Relaxed point defects in Hf2N2S (P-3m1)

Each is one defect in a periodic cell, named by the atoms that it adds and removes. Nearby atoms may have rearranged, and its site needn't be the most stable one. Unless it was free, the lattice is the bulk crystal's, which may come from another functional.

Hf in place of one N atom (Hf25N23S12, charge +7), relaxed in r2SCAN:
60
Lattice="7.1577 0 -6.4179 -3.5789 6.1988 -6.4179 3.5789 6.1988 6.4179" pbc="T T T"
N 5.027 7.344 -10.217
Hf 3.572 8.277 -9.144
N 5.414 5.048 -8.753
N 1.599 5.173 -8.721
Hf 3.497 4.17 -8.321
Hf 5.806 6.879 -7.92
Hf 1.265 7.019 -7.911
S 3.534 6.387 -6.766
S 5.205 9.153 -6.792
S 1.809 3.16 -6.42
S 5.286 3.207 -6.431
S 7.106 12.26 -6.434
S -0.27 6.162 -6.284
Hf 7.166 2.06 -5.44
Hf 3.577 8.26 -4.56
Hf 1.799 5.139 -4.51
Hf 7.18 8.28 -4.504
Hf 3.613 2.147 -4.425
Hf -1.877 5.148 -4.431
Hf 5.497 5.143 -4.369
Hf -0.088 8.165 -4.363
Hf 5.324 11.485 -4.364
N 1.789 7.213 -4.169
N 5.382 7.249 -4.172
N 3.561 10.33 -4.174
N -0.004 4.139 -4.117
N 3.69 4.21 -4.073
N 7.031 10.381 -4.077
N 5.635 1.265 -3.806
N 7.226 3.789 -3.809
N 0.002 2.068 -2.38
N 1.85 5.128 -2.378
N 3.575 8.262 -2.416
N 7.161 8.332 -2.376
N 1.73 11.331 -2.381
N 3.458 2.078 -2.334
N 5.471 5.327 -2.304
N 9.02 5.261 -2.332
N 0.083 8.098 -2.3
Hf 1.699 0.99 -2.013
Hf 0.081 4.075 -2.011
Hf 8.959 7.332 -2.007
Hf 3.657 4.183 -1.904
Hf 1.907 7.166 -1.925
Hf 5.361 7.37 -1.926
Hf 0.006 10.239 -1.903
Hf 3.461 10.254 -1.927
Hf 7.24 4.697 -1.491
S 5.569 3.03 -0.367
S 1.939 3.119 -0.01
S 3.623 6.15 0.002
S 1.723 9.282 0.002
S 0.159 5.99 0.13
S 7.263 6.447 0.135
Hf 3.581 8.262 1.811
Hf 5.343 5.169 1.911
Hf 1.845 5.097 1.99
N 3.598 3.998 2.347
N 1.791 7.218 2.306
N 5.379 7.233 2.302

Hf in place of one N atom (Hf25N23S12, charge -1), loosely relaxed in r2SCAN:
60
Lattice="7.1577 0 -6.4179 -3.5789 6.1988 -6.4179 3.5789 6.1988 6.4179" pbc="T T T"
N 1.661 5.044 -8.778
N 5.38 4.963 -8.774
Hf 3.597 8.28 -8.576
Hf 3.527 4.184 -8.355
Hf 5.856 6.917 -8.188
Hf 1.319 6.998 -8.157
S 3.552 6.306 -6.668
S 5.311 9.223 -6.614
S 1.777 3.115 -6.416
S 5.329 3.134 -6.415
S 7.151 12.349 -6.415
S -0.204 6.2 -6.271
Hf 7.159 2.068 -4.984
Hf 3.579 8.266 -4.585
Hf 1.783 5.14 -4.523
Hf 7.148 8.278 -4.535
Hf 3.611 2.089 -4.45
Hf 5.46 5.14 -4.421
Hf -1.816 5.189 -4.436
Hf -0.068 8.187 -4.428
Hf 5.345 11.443 -4.436
N 1.825 7.199 -4.167
N 5.355 7.24 -4.166
N 3.544 10.326 -4.156
N 0 4.102 -4.123
N 3.632 4.162 -4.126
N 7.095 10.372 -4.126
N 5.614 1.192 -3.784
N 7.2 3.864 -3.792
N -2.035 7.37 -3.785
N -0.004 2.066 -2.379
N 3.403 2.107 -2.368
N 1.883 5.106 -2.377
N 9.12 5.293 -2.364
N 0.17 8.266 -2.351
N 3.58 8.251 -2.423
N 7.143 8.38 -2.383
N 1.723 11.321 -2.391
N 5.281 5.299 -2.343
Hf 1.722 0.984 -1.97
Hf 0.072 4.126 -1.977
Hf 1.857 7.148 -1.985
Hf 5.397 7.317 -1.977
Hf 8.902 7.321 -1.992
Hf 3.48 10.275 -1.963
Hf 3.633 4.127 -1.933
Hf -0.007 10.277 -1.927
Hf 7.207 4.708 -1.776
S 5.479 3.076 -0.231
S 1.847 3.103 0.001
S 3.593 6.186 0.013
S 1.771 9.281 -0.012
S 0.09 6.012 0.161
S 7.263 6.37 0.16
Hf 5.341 5.159 1.879
Hf 3.582 8.257 1.87
Hf 1.795 5.136 1.97
N 3.575 4.054 2.299
N 5.368 7.205 2.31
N 1.776 7.278 2.296

Hf in place of one N atom (Hf25N23S12, charge -3), loosely relaxed in r2SCAN:
60
Lattice="7.1577 0 -6.4179 -3.5789 6.1988 -6.4179 3.5789 6.1988 6.4179" pbc="T T T"
N 5.023 7.353 -10.187
N 1.679 5.039 -8.79
N 5.368 4.942 -8.744
Hf 3.6 8.279 -8.601
Hf 3.529 4.164 -8.36
Hf 5.877 6.897 -8.21
Hf 1.308 6.991 -8.182
S 3.531 6.318 -6.685
S 5.3 9.222 -6.633
S 1.782 3.126 -6.435
S 5.31 3.129 -6.413
S 7.241 6.004 -6.252
S -0.198 6.217 -6.261
Hf 7.152 2.06 -4.987
Hf 3.578 8.29 -4.606
Hf 3.611 2.116 -4.464
Hf 1.744 5.183 -4.496
Hf 7.165 8.211 -4.506
Hf 5.366 11.42 -4.454
Hf -1.767 5.229 -4.403
Hf 5.537 5.161 -4.385
Hf -0.104 8.12 -4.387
N 1.844 7.265 -4.178
N 5.33 7.284 -4.18
N 3.539 10.344 -4.16
N 0.038 4.067 -4.126
N 3.632 4.187 -4.131
N 7.118 10.349 -4.131
N 5.549 1.144 -3.831
N 7.151 3.759 -3.771
N 0.012 2.064 -2.365
N 3.413 2.125 -2.372
N 1.887 5.119 -2.37
N 3.58 8.268 -2.427
N 7.149 8.373 -2.38
N 1.743 11.333 -2.392
N 5.259 5.297 -2.316
N 9.135 5.28 -2.315
N 0.157 8.295 -2.296
Hf 1.742 0.989 -1.97
Hf 0.084 4.142 -2.002
Hf 1.838 7.168 -2.007
Hf 5.4 7.315 -2.009
Hf 8.905 7.302 -2.012
Hf 3.491 10.285 -1.968
Hf 3.623 4.143 -1.944
Hf 0.012 10.295 -1.925
Hf 7.201 4.747 -1.795
S 5.487 3.096 -0.252
S 1.846 3.104 0.014
S 3.596 6.19 0.001
S 1.798 9.273 -0.014
S 0.014 12.324 0.005
S 7.263 6.372 0.161
Hf 5.313 5.143 1.881
Hf 3.61 8.25 1.866
Hf 1.706 5.147 2.012
N 3.555 4.046 2.32
N 5.383 7.194 2.308
N 1.852 7.274 2.285

Hf in place of one N atom (Hf25N23S12, charge +2, atomic moments summing to 0.9 μB), loosely relaxed in r2SCAN:
60
Lattice="7.1577 0 -6.4179 -3.5789 6.1988 -6.4179 3.5789 6.1988 6.4179" pbc="T T T"
N 5.39 4.983 -8.788
N 1.649 5.062 -8.769
Hf 3.605 8.25 -8.652
Hf 3.526 4.144 -8.349
Hf 5.838 6.902 -8.145
Hf 1.314 6.982 -8.119
S 3.547 6.319 -6.691
S 5.271 9.207 -6.685
S 1.781 3.128 -6.425
S 5.309 3.148 -6.431
S 7.134 12.322 -6.438
S -0.217 6.2 -6.282
Hf 7.161 2.062 -5.029
Hf 3.57 8.26 -4.593
Hf 1.798 5.149 -4.536
Hf -1.847 5.168 -4.457
Hf 7.162 8.256 -4.537
Hf 3.628 2.103 -4.445
Hf 5.471 5.128 -4.417
Hf -0.079 8.214 -4.428
Hf 5.349 11.445 -4.433
N 1.792 7.209 -4.163
N 5.352 7.251 -4.154
N 3.546 10.32 -4.162
N 0.013 4.142 -4.11
N 3.653 4.177 -4.099
N 7.075 10.345 -4.11
N 5.609 1.189 -3.802
N 7.197 3.84 -3.796
N -2.044 7.343 -3.807
N 0.01 2.086 -2.385
N 3.429 2.102 -2.358
N 1.85 5.131 -2.384
N 9.055 5.31 -2.358
N 0.148 8.23 -2.351
N 3.561 8.257 -2.423
N 7.144 8.293 -2.386
N 1.75 11.346 -2.383
N 5.37 5.32 -2.336
Hf 1.709 1.007 -1.961
Hf 0.075 4.104 -1.962
Hf 1.868 7.174 -1.955
Hf 8.968 7.343 -1.965
Hf 3.634 4.154 -1.923
Hf 5.344 7.343 -1.945
Hf -0.008 10.29 -1.927
Hf 3.472 10.255 -1.949
Hf 7.223 4.663 -1.688
S 5.493 3.054 -0.265
S 1.867 3.119 -0.011
S 3.607 6.186 -0.006
S 1.754 9.288 -0.004
S 7.261 6.38 0.15
S 0.097 6.015 0.172
Hf 3.586 8.275 1.846
Hf 5.352 5.178 1.886
Hf 1.799 5.122 1.966
N 3.585 4.068 2.318
N 5.369 7.226 2.316
N 1.798 7.258 2.312

Hf in place of one N atom (Hf25N23S12, charge +4, atomic moments summing to 2.4 μB), loosely relaxed in r2SCAN:
60
Lattice="7.1577 0 -6.4179 -3.5789 6.1988 -6.4179 3.5789 6.1988 6.4179" pbc="T T T"
N 5.414 5.005 -8.773
N 1.638 5.096 -8.751
Hf 3.577 8.263 -8.763
Hf 3.523 4.147 -8.335
Hf 5.813 6.904 -8.081
Hf 1.287 7.007 -8.076
S 3.543 6.347 -6.732
S 5.249 9.189 -6.738
S 1.795 3.14 -6.425
S 5.313 3.161 -6.426
S 7.129 12.316 -6.429
S -0.224 6.192 -6.278
Hf 7.163 2.064 -5.11
Hf 3.58 8.262 -4.584
Hf 1.788 5.147 -4.528
Hf -1.854 5.161 -4.452
Hf 7.175 8.266 -4.526
Hf 3.614 2.121 -4.446
Hf 5.471 5.131 -4.407
Hf -0.077 8.193 -4.407
Hf 5.346 11.464 -4.407
N 1.803 7.214 -4.167
N 5.373 7.251 -4.167
N 3.559 10.323 -4.168
N 0.006 4.131 -4.11
N 3.655 4.194 -4.092
N 7.065 10.36 -4.095
N 5.609 1.215 -3.792
N 7.198 3.832 -3.791
N -2.067 7.346 -3.793
N 0.001 2.067 -2.393
N 3.419 2.104 -2.354
N 1.827 5.142 -2.384
N 9.058 5.286 -2.35
N 3.578 8.263 -2.424
N 7.158 8.306 -2.383
N 1.754 11.342 -2.383
N 5.385 5.33 -2.331
N 0.135 8.168 -2.332
Hf 1.696 0.999 -1.975
Hf 0.074 4.068 -1.973
Hf 8.967 7.329 -1.97
Hf 3.622 4.172 -1.916
Hf 1.902 7.179 -1.94
Hf 5.355 7.356 -1.937
Hf 0.011 10.272 -1.918
Hf 3.477 10.256 -1.941
Hf 7.216 4.68 -1.656
S 5.516 3.05 -0.313
S 1.875 3.116 -0.006
S 3.609 6.169 -0.004
S 1.745 9.286 -0.004
S 0.112 6.011 0.141
S 7.264 6.393 0.142
Hf 3.58 8.263 1.832
Hf 5.356 5.174 1.891
Hf 1.821 5.109 1.972
N 3.597 4.037 2.329
N 1.789 7.232 2.31
N 5.369 7.224 2.309

Hf in place of one N atom (Hf25N23S12, charge +6, atomic moments summing to 0.8 μB), loosely relaxed in r2SCAN:
60
Lattice="7.1577 0 -6.4179 -3.5789 6.1988 -6.4179 3.5789 6.1988 6.4179" pbc="T T T"
Hf 3.74 8.17 -9.092
N 5.428 5.041 -8.77
N 1.611 5.172 -8.731
Hf 3.501 4.18 -8.339
Hf 1.305 7.064 -7.997
Hf 5.876 6.853 -7.914
S 3.532 6.434 -6.822
S 5.178 9.146 -6.821
S 1.806 3.159 -6.423
S 5.244 3.226 -6.443
S 7.109 12.303 -6.43
S -0.221 6.176 -6.301
Hf 7.074 2.112 -5.365
Hf 3.585 8.272 -4.564
Hf -1.852 5.143 -4.459
Hf 1.793 5.138 -4.522
Hf 7.181 8.273 -4.495
Hf 3.604 2.139 -4.431
Hf 5.487 5.135 -4.353
Hf -0.051 8.179 -4.407
Hf 5.332 11.491 -4.379
N 1.819 7.206 -4.161
N 5.379 7.247 -4.167
N 3.573 10.339 -4.161
N 0.003 4.118 -4.122
N 3.668 4.213 -4.086
N 7.042 10.384 -4.087
N -2.064 7.323 -3.865
N 5.65 1.27 -3.79
N 7.207 3.773 -3.774
N -0.005 2.052 -2.382
N 1.832 5.134 -2.379
N 3.589 8.277 -2.413
N 7.157 8.332 -2.374
N 1.734 11.331 -2.379
N 3.442 2.103 -2.345
N 5.426 5.32 -2.298
N 9.011 5.261 -2.318
N 0.109 8.112 -2.321
Hf 1.7 0.988 -1.992
Hf 0.081 4.06 -2.014
Hf 8.952 7.316 -1.986
Hf 3.627 4.185 -1.895
Hf 1.92 7.175 -1.944
Hf 5.36 7.367 -1.912
Hf 0.004 10.25 -1.904
Hf 3.475 10.273 -1.927
Hf 7.207 4.638 -1.557
S 5.454 3.083 -0.219
S 1.883 3.112 -0.008
S 3.608 6.174 -0.001
S 1.716 9.285 0.008
S 7.259 6.41 0.129
S 0.155 5.966 0.181
Hf 3.579 8.245 1.822
Hf 5.345 5.159 1.895
Hf 1.827 5.09 2.011
N 1.784 7.213 2.319
N 5.376 7.223 2.307
N 3.582 4.013 2.357

Hf in place of one N atom (Hf25N23S12, charge -2, atomic moments summing to 0.7 μB), loosely relaxed in r2SCAN:
60
Lattice="7.1577 0 -6.4179 -3.5789 6.1988 -6.4179 3.5789 6.1988 6.4179" pbc="T T T"
N 1.667 5.039 -8.785
N 5.373 4.95 -8.756
Hf 3.611 8.282 -8.576
Hf 3.526 4.175 -8.357
Hf 5.87 6.904 -8.201
Hf 1.302 6.985 -8.171
S 3.543 6.318 -6.673
S 5.304 9.231 -6.613
S 1.782 3.12 -6.425
S 5.31 3.138 -6.421
S 7.246 6.008 -6.255
S -0.205 6.208 -6.261
Hf 7.155 2.062 -4.993
Hf 3.579 8.28 -4.59
Hf 3.615 2.107 -4.458
Hf 1.762 5.166 -4.51
Hf 7.157 8.242 -4.519
Hf -1.789 5.212 -4.416
Hf 5.501 5.15 -4.403
Hf -0.089 8.155 -4.405
Hf 5.359 11.432 -4.446
N 1.837 7.235 -4.17
N 5.339 7.263 -4.17
N 3.542 10.335 -4.157
N 0.019 4.081 -4.124
N 3.63 4.176 -4.13
N 7.107 10.358 -4.129
N 5.581 1.167 -3.81
N 7.173 3.797 -3.78
N -2.092 7.368 -3.776
N 0.004 2.065 -2.374
N 3.408 2.114 -2.373
N 1.886 5.113 -2.374
N 3.579 8.258 -2.419
N 7.147 8.378 -2.383
N 1.736 11.328 -2.391
N 5.263 5.3 -2.329
N 9.128 5.287 -2.341
N 0.163 8.284 -2.321
Hf 1.728 0.989 -1.971
Hf 0.08 4.132 -1.991
Hf 1.846 7.158 -1.996
Hf 5.4 7.318 -1.994
Hf 8.905 7.312 -2.003
Hf 3.485 10.276 -1.966
Hf 3.626 4.133 -1.939
Hf 0.003 10.289 -1.927
Hf 7.202 4.739 -1.791
S 5.488 3.08 -0.241
S 1.852 3.104 -0.002
S 3.589 6.186 0.011
S 1.784 9.278 -0.011
S 0.004 12.323 -0.004
S 7.264 6.375 0.155
Hf 5.328 5.149 1.878
Hf 3.6 8.253 1.867
Hf 1.747 5.138 1.993
N 3.568 4.052 2.309
N 5.379 7.199 2.308
N 1.819 7.278 2.29

Hf in place of one S atom (Hf25N24S11, charge +2), loosely relaxed in r2SCAN:
60
Lattice="7.1577 0 -6.4179 -3.5789 6.1988 -6.4179 3.5789 6.1988 6.4179" pbc="T T T"
N 1.751 5.158 -8.741
N 3.587 8.306 -8.747
N 5.413 5.172 -8.53
Hf 3.569 4.181 -8.268
Hf 1.805 7.253 -8.329
Hf 5.345 7.271 -8.245
S 1.774 3.125 -6.407
S 5.356 3.067 -6.398
S -0.27 6.1 -6.384
S 3.538 6.243 -6.405
S 7.159 6.271 -6.389
S 1.817 9.286 -6.436
S 5.55 9.508 -6.436
Hf -0.007 8.201 -4.609
Hf 3.591 2.066 -4.499
Hf 7.145 2.072 -4.516
Hf 1.839 5.118 -4.471
Hf 5.355 5.201 -4.521
Hf 3.544 8.282 -4.498
Hf 7.163 8.326 -4.493
Hf 5.281 11.415 -4.457
N 7.259 10.527 -4.211
N 5.379 1.044 -4.052
N 3.607 4.122 -4.056
N 7.113 4.147 -4.109
Hf -1.558 5.236 -4.133
N 1.783 7.19 -4.109
N 5.365 7.299 -4.092
N -1.81 7.261 -4.024
N 3.474 10.368 -4.037
N 0.111 4.058 -3.943
N 5.35 5.234 -2.363
N 8.847 5.219 -2.437
N -0.009 8.175 -2.424
N 3.553 8.281 -2.366
N 7.144 8.374 -2.371
N -0.009 2.017 -2.302
N 3.603 2.069 -2.334
N 1.823 5.152 -2.301
Hf -0.248 10.201 -2.292
N 1.546 11.31 -2.169
Hf 1.788 1.069 -1.923
Hf 3.607 4.141 -1.886
Hf 7.104 4.182 -1.946
Hf 1.784 7.202 -1.94
Hf 5.36 7.29 -1.926
Hf 8.92 7.254 -1.893
Hf 3.517 10.327 -1.907
Hf 0.068 4.067 -1.776
S 1.761 3.025 -0.016
S 3.603 6.206 -0.008
S 7.172 6.208 -0.005
S 1.926 9.099 0.027
Hf 0.669 11.181 0.014
Hf 1.697 5.239 1.8
Hf 5.3 5.171 1.852
Hf 3.6 8.232 1.954
N 3.502 4.109 2.108
N 5.391 7.19 2.37
N 1.764 7.274 2.359

Hf in place of one S atom (Hf25N24S11, charge +4, atomic moments summing to 1.4 μB), loosely relaxed in r2SCAN:
60
Lattice="7.1577 0 -6.4179 -3.5789 6.1988 -6.4179 3.5789 6.1988 6.4179" pbc="T T T"
N 5.354 5.087 -8.754
N 3.632 8.336 -8.752
N 1.735 5.204 -8.517
Hf 5.349 7.177 -8.36
Hf 3.564 4.178 -8.167
Hf 1.845 7.346 -8.199
S 5.414 3.081 -6.391
S -0.1 6.165 -6.4
S 3.615 6.199 -6.4
S 5.233 9.085 -6.398
Hf 6.457 11.144 -6.442
Hf -0.031 8.133 -4.67
Hf 3.651 2.142 -4.475
Hf 7.181 2.143 -4.456
Hf 1.827 5.121 -4.508
Hf 5.43 5.222 -4.47
Hf 3.53 8.26 -4.461
Hf 7.118 8.307 -4.507
Hf -1.726 5.132 -4.424
N 7.01 10.535 -4.29
N 0.036 4.062 -4.052
N -1.868 7.162 -4.131
N 1.779 7.172 -4.116
Hf 5.176 11.488 -4.081
N 5.42 1.114 -3.973
N 3.657 4.183 -4.047
N 7.279 4.238 -4.016
N 5.359 7.281 -4.036
N 3.498 10.316 -3.967
N -0.036 8.12 -2.489
N 7.144 8.397 -2.381
Hf 0.155 10.148 -2.374
N 1.759 11.402 -2.366
N 0.036 2.002 -2.33
N 3.633 2.121 -2.312
N 1.805 5.12 -2.345
N 5.444 5.228 -2.303
N 3.51 8.256 -2.298
N 9.23 5.179 -2.128
Hf 1.867 1.059 -1.953
Hf 1.753 7.153 -1.954
Hf 8.94 7.332 -1.982
Hf 0.03 4.088 -1.886
Hf 3.633 4.171 -1.888
Hf 7.221 4.183 -1.888
Hf 5.35 7.294 -1.916
Hf 3.502 10.301 -1.789
S 1.753 3.058 -0.014
S 5.439 3.139 -0.016
S 7.495 6.138 0.036
S 0.019 6.228 -0.006
S 3.616 6.264 -0.005
S 5.37 9.259 0.031
S 1.515 9.512 -0.037
Hf 1.824 5.209 1.764
Hf 5.412 5.205 1.814
Hf 3.641 8.228 1.93
N 3.609 4.081 2.078
N 1.766 7.245 2.331
N 5.467 7.245 2.328

Hf in place of one S atom (Hf25N24S11, charge +6), loosely relaxed in r2SCAN:
60
Lattice="7.1577 0 -6.4179 -3.5789 6.1988 -6.4179 3.5789 6.1988 6.4179" pbc="T T T"
N 5.325 5.055 -8.767
N 3.648 8.365 -8.734
N 1.762 5.211 -8.447
Hf 5.346 7.155 -8.39
Hf 1.869 7.38 -8.157
Hf 3.585 4.164 -8.037
S 5.437 3.064 -6.371
S -0.129 6.149 -6.403
S 3.634 6.219 -6.377
S 5.218 8.983 -6.416
Hf 6.349 10.97 -6.421
Hf -0.047 8.125 -4.695
Hf 3.682 2.166 -4.468
Hf 1.817 5.115 -4.498
Hf 5.436 5.242 -4.455
Hf 7.1 8.292 -4.504
Hf 7.194 2.203 -4.402
Hf -1.732 5.108 -4.424
Hf 3.51 8.262 -4.444
N 6.946 10.603 -4.426
N -1.909 7.135 -4.172
N 0.022 4.029 -4.055
N 1.757 7.171 -4.126
N 5.459 1.134 -3.962
N 3.664 4.202 -4.041
N 7.321 4.295 -3.992
N 5.351 7.295 -4.028
Hf 5.172 11.527 -3.961
N 3.525 10.326 -3.948
N -0.067 8.137 -2.527
Hf 0.159 10.17 -2.45
N 7.147 8.43 -2.392
N 1.769 11.399 -2.389
N 0.039 1.95 -2.309
N 3.668 2.133 -2.309
N 1.788 5.115 -2.346
N 5.455 5.248 -2.287
N 3.483 8.258 -2.294
Hf 1.913 1.059 -1.995
N 9.298 5.188 -1.982
Hf 1.723 7.153 -1.974
Hf 8.931 7.324 -2.037
Hf 0.025 4.066 -1.896
Hf 3.634 4.188 -1.89
Hf 7.214 4.201 -1.877
Hf 5.331 7.319 -1.919
Hf 3.493 10.29 -1.766
S 1.449 9.517 -0.08
S 1.745 3.049 -0.033
S 5.461 3.161 -0.003
S -0.006 6.23 -0.036
S 3.641 6.287 -0.023
S 5.366 9.243 0.048
S 7.587 6.11 0.091
Hf 1.805 5.222 1.608
Hf 5.443 5.209 1.795
Hf 3.664 8.2 1.931
N 3.595 4.105 2.039
N 1.758 7.22 2.306
N 5.506 7.247 2.316

Hf in place of one S atom (Hf25N24S11, charge -2, atomic moments summing to 1.4 μB), loosely relaxed in r2SCAN:
60
Lattice="7.1577 0 -6.4179 -3.5789 6.1988 -6.4179 3.5789 6.1988 6.4179" pbc="T T T"
N 1.81 5.122 -8.726
N 3.504 8.216 -8.741
N 5.42 5.207 -8.579
Hf 3.606 4.167 -8.348
Hf 1.703 7.204 -8.344
Hf 5.358 7.335 -8.289
S 5.474 9.455 -6.457
S 1.804 3.118 -6.403
S 5.347 3.08 -6.415
S -0.164 6.149 -6.378
S 3.558 6.226 -6.391
S 7.166 6.233 -6.382
S 1.794 9.273 -6.44
Hf 7.16 2.017 -4.505
Hf 3.553 2.061 -4.478
Hf 1.835 5.149 -4.483
Hf 5.348 5.184 -4.528
Hf 0.003 8.248 -4.543
Hf 3.579 8.275 -4.5
Hf 7.195 8.311 -4.502
Hf 5.282 11.437 -4.465
Hf -1.583 5.243 -4.218
N 7.254 10.45 -4.187
N 5.34 1.064 -4.058
N 3.594 4.138 -4.06
N 7.063 4.104 -4.128
N 1.81 7.213 -4.097
N 5.396 7.27 -4.093
N 3.503 10.301 -4.064
N 0.116 4.091 -3.963
N -1.763 7.266 -4.015
N 5.363 5.214 -2.363
N 8.772 5.244 -2.446
N 0.07 8.171 -2.376
N 3.606 8.282 -2.36
N 7.17 8.322 -2.372
N -0.023 2.067 -2.301
N 3.547 2.134 -2.328
N 1.827 5.171 -2.307
Hf -0.301 10.2 -2.234
N 1.559 11.289 -2.204
Hf 7.121 4.097 -1.978
Hf 1.774 1.044 -1.913
Hf 3.609 4.158 -1.883
Hf 1.836 7.23 -1.918
Hf 8.956 7.226 -1.87
Hf 5.389 7.271 -1.929
Hf 3.523 10.374 -1.921
Hf 0.058 4.107 -1.808
S 1.751 3.05 0.004
S 3.612 6.205 -0.019
S 7.143 6.208 0.023
S 1.931 9.137 0.032
Hf 0.568 11.279 0.004
Hf 1.687 5.18 1.837
Hf 3.573 8.261 1.945
Hf 5.335 5.193 1.978
N 3.531 4.159 2.135
N 1.785 7.246 2.352
N 5.329 7.248 2.358

Hf in place of one S atom (Hf25N24S11, charge -4), loosely relaxed in r2SCAN:
60
Lattice="7.1577 0 -6.4179 -3.5789 6.1988 -6.4179 3.5789 6.1988 6.4179" pbc="T T T"
N 3.49 8.185 -8.755
N 1.813 5.127 -8.735
N 5.399 5.239 -8.589
Hf 3.62 4.154 -8.409
Hf 1.691 7.191 -8.347
Hf 5.367 7.352 -8.276
S 1.819 3.112 -6.416
S 5.328 3.087 -6.429
S -0.136 6.185 -6.367
S 3.556 6.22 -6.381
S 7.165 6.212 -6.39
S 1.783 9.27 -6.437
S 5.422 9.418 -6.438
Hf 7.143 1.947 -4.565
Hf 3.532 2.062 -4.486
Hf 5.342 5.148 -4.536
Hf 1.818 5.19 -4.487
Hf 0.048 8.259 -4.49
Hf 3.651 8.311 -4.494
Hf 7.205 8.315 -4.498
Hf 5.293 11.404 -4.482
Hf -1.554 5.327 -4.238
N 7.305 10.447 -4.218
N 5.304 1.046 -4.072
N 7.056 4.038 -4.146
N 3.569 4.13 -4.069
N 5.426 7.208 -4.1
N 1.866 7.262 -4.088
N 0.119 4.097 -3.991
N -1.751 7.37 -3.985
N 3.467 10.34 -4.046
N 8.695 5.233 -2.468
N 5.353 5.182 -2.374
N 3.646 8.289 -2.358
N 7.195 8.287 -2.372
N -0.032 2.106 -2.305
N 3.542 2.121 -2.34
N 1.833 5.185 -2.316
N 0.098 8.222 -2.332
Hf -0.347 10.243 -2.163
N 1.578 11.292 -2.172
Hf 7.088 4.051 -1.992
Hf 1.73 1.063 -1.878
Hf 3.591 4.144 -1.895
Hf 1.857 7.248 -1.922
Hf 5.416 7.252 -1.944
Hf 3.527 10.368 -1.907
Hf 0.045 4.138 -1.839
Hf 8.99 7.186 -1.838
S 1.749 3.076 -0.017
S 3.62 6.182 -0.029
S 7.127 6.201 0.022
S 1.959 9.099 0.023
Hf 0.61 11.27 0.019
Hf 1.665 5.176 1.844
Hf 3.563 8.278 1.945
Hf 5.296 5.193 2.021
N 3.495 4.168 2.184
N 1.804 7.225 2.35
N 5.318 7.239 2.371

Hf in place of one S atom (Hf25N24S11, charge +3, atomic moments summing to 0.5 μB), loosely relaxed in r2SCAN:
60
Lattice="7.1577 0 -6.4179 -3.5789 6.1988 -6.4179 3.5789 6.1988 6.4179" pbc="T T T"
N 5.369 5.099 -8.756
N 3.629 8.329 -8.751
N 1.731 5.208 -8.512
Hf 5.356 7.178 -8.361
Hf 3.551 4.185 -8.239
Hf 1.839 7.339 -8.201
S 5.408 3.081 -6.396
S -0.091 6.17 -6.394
S 3.618 6.195 -6.405
S 5.245 9.071 -6.417
Hf 6.428 11.146 -6.429
Hf -0.027 8.151 -4.653
Hf 3.641 2.142 -4.478
Hf 7.177 2.141 -4.46
Hf 1.825 5.127 -4.511
Hf 5.429 5.215 -4.479
Hf 3.538 8.252 -4.463
Hf 7.123 8.315 -4.509
Hf -1.731 5.133 -4.431
N 7.014 10.524 -4.243
N 0.041 4.071 -4.051
N -1.864 7.168 -4.13
N 1.783 7.176 -4.11
Hf 5.152 11.499 -4.113
N 5.413 1.126 -3.974
N 3.65 4.182 -4.047
N 7.262 4.221 -4.024
N 5.362 7.273 -4.041
N 3.496 10.296 -3.977
N -0.029 8.123 -2.483
N 7.137 8.38 -2.381
N 1.792 11.406 -2.382
N 0.035 2.012 -2.334
N 3.625 2.117 -2.312
N 1.809 5.124 -2.345
N 5.437 5.219 -2.309
N 3.52 8.25 -2.297
Hf 0.175 10.157 -2.305
N 9.197 5.187 -2.184
Hf 8.938 7.327 -1.989
Hf 1.855 1.054 -1.945
Hf 0.031 4.094 -1.884
Hf 3.63 4.167 -1.886
Hf 7.224 4.183 -1.898
Hf 1.758 7.156 -1.943
Hf 5.357 7.283 -1.913
Hf 3.514 10.299 -1.79
S 1.759 3.062 -0.01
S 5.439 3.137 -0.016
S 7.491 6.136 0.023
S 0.024 6.224 -0.002
S 3.613 6.256 0
S 5.377 9.264 0.027
S 1.532 9.509 -0.025
Hf 1.84 5.205 1.837
Hf 5.402 5.195 1.822
Hf 3.638 8.238 1.923
N 3.609 4.084 2.096
N 5.46 7.245 2.327
N 1.771 7.268 2.324

Hf in place of one S atom (Hf25N24S11, charge +1, atomic moments summing to 0.7 μB), relaxed in r2SCAN:
60
Lattice="7.1577 0 -6.4179 -3.5789 6.1988 -6.4179 3.5789 6.1988 6.4179" pbc="T T T"
N 1.751 5.162 -8.73
N 3.582 8.294 -8.749
N 5.419 5.175 -8.543
Hf 3.566 4.179 -8.295
Hf 1.789 7.252 -8.326
Hf 5.344 7.263 -8.251
S 1.786 3.117 -6.404
S 5.356 3.074 -6.399
S -0.235 6.111 -6.377
S 3.547 6.237 -6.403
S 7.166 6.254 -6.39
S 1.809 9.286 -6.435
S 5.524 9.478 -6.445
Hf -0.01 8.193 -4.605
Hf 3.578 2.068 -4.493
Hf 7.137 2.061 -4.525
Hf 1.842 5.127 -4.479
Hf 5.36 5.199 -4.519
Hf 3.558 8.287 -4.499
Hf 7.178 8.33 -4.496
Hf 5.298 11.43 -4.47
Hf -1.564 5.208 -4.154
N 7.258 10.498 -4.172
N 3.608 4.127 -4.057
N 7.114 4.139 -4.103
N 1.793 7.199 -4.106
N 5.376 7.293 -4.092
N 5.362 1.058 -4.043
N 0.124 4.061 -3.951
N -1.816 7.248 -4.034
N 3.487 10.361 -4.044
N 5.356 5.226 -2.36
N 8.861 5.203 -2.428
N -0.007 8.159 -2.424
N 3.564 8.279 -2.365
N 7.149 8.356 -2.367
N -0.023 2.036 -2.314
N 3.59 2.075 -2.331
N 1.828 5.161 -2.306
Hf -0.214 10.189 -2.266
N 1.574 11.3 -2.213
Hf 1.759 1.063 -1.911
Hf 3.605 4.139 -1.887
Hf 7.113 4.168 -1.942
Hf 1.794 7.21 -1.934
Hf 8.929 7.244 -1.883
Hf 5.369 7.284 -1.926
Hf 3.513 10.329 -1.909
Hf 0.07 4.075 -1.784
S 1.76 3.039 -0.015
S 3.595 6.209 -0.008
S 7.162 6.207 -0.006
S 1.89 9.16 0.024
Hf 0.597 11.308 0.017
Hf 1.702 5.224 1.816
Hf 5.306 5.17 1.877
Hf 3.591 8.236 1.944
N 3.5 4.099 2.125
N 5.376 7.194 2.36
N 1.769 7.26 2.36
